Relaxed structures from a DFT study of CF3 adsorbed on Co(0001)

They can include metastable forms and reference structures, such as a clean host or a free molecule. Learned potentials proposed many of the starting structures, and made any amorphous part.

A slab (CCo64F3, net moment 103.6 μB), relaxed in rev-vdW-DF2 with the first 32 atoms held:
68
Lattice="9.913 0 0 -4.9565 8.5849 0 0 0 22.5" pbc="T T F"
Co 0 1.431 6
Co 2.478 1.431 6
Co 4.957 1.431 6
Co 7.435 1.431 6
Co -1.239 3.577 6
Co 1.239 3.577 6
Co 3.717 3.577 6
Co 6.196 3.577 6
Co -2.478 5.723 6
Co 0 5.723 6
Co 2.478 5.723 6
Co 4.957 5.723 6
Co -3.717 7.87 6
Co -1.239 7.87 6
Co 1.239 7.87 6
Co 3.717 7.87 6
Co 1.239 0.715 8.001
Co 3.717 0.715 8.001
Co 6.196 0.715 8.001
Co 8.674 0.715 8.001
Co 0 2.862 8.001
Co 2.478 2.862 8.001
Co 4.957 2.862 8.001
Co 7.435 2.862 8.001
Co -1.239 5.008 8.001
Co 1.239 5.008 8.001
Co 3.717 5.008 8.001
Co 6.196 5.008 8.001
Co -2.478 7.154 8.001
Co 0 7.154 8.001
Co 2.478 7.154 8.001
Co 4.957 7.154 8.001
Co 0.009 1.425 10.038
Co 2.487 1.429 10.044
Co 4.966 1.424 10.038
Co 7.443 1.426 10.038
Co -1.23 3.572 10.038
Co 1.249 3.57 10.037
Co 3.725 3.584 10.044
Co 6.207 3.573 10.036
Co -2.472 5.717 10.043
Co 0.008 5.719 10.039
Co 2.498 5.713 10.045
Co 4.955 5.711 10.045
Co -3.708 7.866 10.038
Co -1.231 7.865 10.039
Co 1.25 7.863 10.045
Co 3.724 7.864 10.037
Co 1.244 0.713 11.982
Co 3.725 0.707 11.98
Co 6.202 0.714 11.981
Co 8.68 0.716 11.975
Co 4.968 2.849 11.964
Co 0.002 2.856 11.976
Co 2.484 2.855 11.982
Co 7.445 2.856 11.976
Co -1.233 5.003 11.981
Co 1.233 5.005 11.963
Co 6.205 5.005 11.982
Co -2.468 7.155 11.979
Co 0.001 7.152 11.981
Co 2.481 7.153 11.984
Co 4.97 7.159 11.963
Co 3.723 5.005 12.066
C 3.711 5.025 14.018
F 3.025 3.97 14.591
F 4.967 4.974 14.591
F 3.125 6.155 14.565

A slab (CCo64F3, net moment 103.7 μB), relaxed in rev-vdW-DF2 with the first 32 atoms held:
68
Lattice="9.913 0 0 -4.9565 8.5849 0 0 0 22.5" pbc="T T F"
Co 0 1.431 6
Co 2.478 1.431 6
Co 4.957 1.431 6
Co 7.435 1.431 6
Co -1.239 3.577 6
Co 1.239 3.577 6
Co 3.717 3.577 6
Co 6.196 3.577 6
Co -2.478 5.723 6
Co 0 5.723 6
Co 2.478 5.723 6
Co 4.957 5.723 6
Co -3.717 7.87 6
Co -1.239 7.87 6
Co 1.239 7.87 6
Co 3.717 7.87 6
Co 1.239 0.715 8.001
Co 3.717 0.715 8.001
Co 6.196 0.715 8.001
Co 8.674 0.715 8.001
Co 0 2.862 8.001
Co 2.478 2.862 8.001
Co 4.957 2.862 8.001
Co 7.435 2.862 8.001
Co -1.239 5.008 8.001
Co 1.239 5.008 8.001
Co 3.717 5.008 8.001
Co 6.196 5.008 8.001
Co -2.478 7.154 8.001
Co 0 7.154 8.001
Co 2.478 7.154 8.001
Co 4.957 7.154 8.001
Co 0.009 1.426 10.038
Co 2.485 1.425 10.038
Co 4.964 1.429 10.043
Co 7.443 1.425 10.038
Co -1.232 3.572 10.038
Co 1.246 3.574 10.037
Co 3.726 3.585 10.046
Co 6.203 3.569 10.037
Co -2.469 5.719 10.038
Co 0.01 5.718 10.044
Co 2.497 5.711 10.046
Co 4.953 5.712 10.046
Co -3.712 7.863 10.044
Co -1.232 7.865 10.039
Co 1.246 7.865 10.039
Co 3.728 7.864 10.038
Co 1.243 0.713 11.981
Co 3.721 0.707 11.979
Co 6.202 0.712 11.98
Co 8.679 0.716 11.975
Co 2.478 2.849 11.964
Co 0.001 2.856 11.975
Co 4.962 2.854 11.982
Co 7.444 2.856 11.976
Co -1.234 5.003 11.98
Co 1.241 5.007 11.982
Co 6.212 5.004 11.964
Co -2.468 7.152 11.979
Co 0.002 7.154 11.98
Co 2.477 7.16 11.965
Co 4.965 7.152 11.983
Co 3.722 5.004 12.072
C 3.719 5.002 14.025
F 4.42 3.95 14.587
F 2.46 4.921 14.591
F 4.28 6.132 14.59

A slab (CCo64F3, net moment 103.6 μB), relaxed in rev-vdW-DF2 with the first 32 atoms held:
68
Lattice="9.913 0 0 -4.9565 8.5849 0 0 0 22.5" pbc="T T F"
Co 0 1.431 6
Co 2.478 1.431 6
Co 4.957 1.431 6
Co 7.435 1.431 6
Co -1.239 3.577 6
Co 1.239 3.577 6
Co 3.717 3.577 6
Co 6.196 3.577 6
Co -2.478 5.723 6
Co 0 5.723 6
Co 2.478 5.723 6
Co 4.957 5.723 6
Co -3.717 7.87 6
Co -1.239 7.87 6
Co 1.239 7.87 6
Co 3.717 7.87 6
Co 1.239 0.715 8.001
Co 3.717 0.715 8.001
Co 6.196 0.715 8.001
Co 8.674 0.715 8.001
Co 0 2.862 8.001
Co 2.478 2.862 8.001
Co 4.957 2.862 8.001
Co 7.435 2.862 8.001
Co -1.239 5.008 8.001
Co 1.239 5.008 8.001
Co 3.717 5.008 8.001
Co 6.196 5.008 8.001
Co -2.478 7.154 8.001
Co 0 7.154 8.001
Co 2.478 7.154 8.001
Co 4.957 7.154 8.001
Co 0.011 1.427 10.037
Co 2.488 1.426 10.038
Co 4.966 1.424 10.037
Co 7.443 1.438 10.044
Co -1.24 3.565 10.045
Co 1.246 3.571 10.043
Co 3.725 3.573 10.038
Co 6.216 3.567 10.045
Co -2.472 5.718 10.037
Co 0.009 5.72 10.038
Co 2.487 5.718 10.039
Co 4.968 5.716 10.045
Co -3.709 7.865 10.038
Co -1.23 7.864 10.038
Co 1.248 7.867 10.044
Co 3.727 7.863 10.037
Co 1.249 0.71 11.977
Co 3.72 0.71 11.976
Co 6.202 0.709 11.982
Co 8.685 0.702 11.964
Co 0.009 2.859 11.982
Co 2.485 2.857 11.981
Co 4.951 2.859 11.964
Co -1.226 5.013 11.963
Co 1.249 5.008 11.979
Co 3.718 5.006 11.98
Co 6.198 5.006 11.984
Co 2.486 7.146 11.98
Co -2.472 7.155 11.975
Co 0.005 7.152 11.982
Co 4.963 7.152 11.981
Co 7.441 2.858 12.066
C 7.436 2.873 14.019
F 6.783 1.797 14.591
F -1.217 2.855 14.585
F 6.822 3.984 14.571

A slab (CCo64F3, net moment 103.6 μB), relaxed in rev-vdW-DF2 with the first 32 atoms held:
68
Lattice="9.913 0 0 -4.9565 8.5849 0 0 0 22.5" pbc="T T F"
Co 0 1.431 6
Co 2.478 1.431 6
Co 4.957 1.431 6
Co 7.435 1.431 6
Co -1.239 3.577 6
Co 1.239 3.577 6
Co 3.717 3.577 6
Co 6.196 3.577 6
Co -2.478 5.723 6
Co 0 5.723 6
Co 2.478 5.723 6
Co 4.957 5.723 6
Co -3.717 7.87 6
Co -1.239 7.87 6
Co 1.239 7.87 6
Co 3.717 7.87 6
Co 1.239 0.715 8.001
Co 3.717 0.715 8.001
Co 6.196 0.715 8.001
Co 8.674 0.715 8.001
Co 0 2.862 8.001
Co 2.478 2.862 8.001
Co 4.957 2.862 8.001
Co 7.435 2.862 8.001
Co -1.239 5.008 8.001
Co 1.239 5.008 8.001
Co 3.717 5.008 8.001
Co 6.196 5.008 8.001
Co -2.478 7.154 8.001
Co 0 7.154 8.001
Co 2.478 7.154 8.001
Co 4.957 7.154 8.001
Co 0.009 1.425 10.038
Co 2.487 1.429 10.044
Co 4.966 1.424 10.037
Co 7.444 1.426 10.038
Co -1.23 3.572 10.038
Co 1.249 3.57 10.037
Co 3.725 3.584 10.045
Co 6.207 3.573 10.036
Co -2.472 5.717 10.043
Co 0.008 5.719 10.039
Co 2.498 5.713 10.045
Co 4.955 5.711 10.045
Co -3.708 7.866 10.038
Co -1.23 7.864 10.039
Co 1.25 7.863 10.045
Co 3.724 7.864 10.037
Co 1.244 0.713 11.982
Co 3.725 0.707 11.98
Co 6.203 0.713 11.981
Co 8.68 0.716 11.975
Co 4.968 2.848 11.964
Co 0.002 2.856 11.976
Co 2.484 2.855 11.982
Co 7.445 2.856 11.976
Co -1.233 5.003 11.981
Co 1.234 5.005 11.964
Co 6.205 5.005 11.982
Co -2.468 7.154 11.979
Co 0.001 7.152 11.98
Co 2.481 7.152 11.983
Co 4.969 7.159 11.964
Co 3.723 5.005 12.066
C 3.717 5.016 14.019
F 3.05 3.947 14.588
F 4.977 4.981 14.586
F 3.117 6.133 14.573
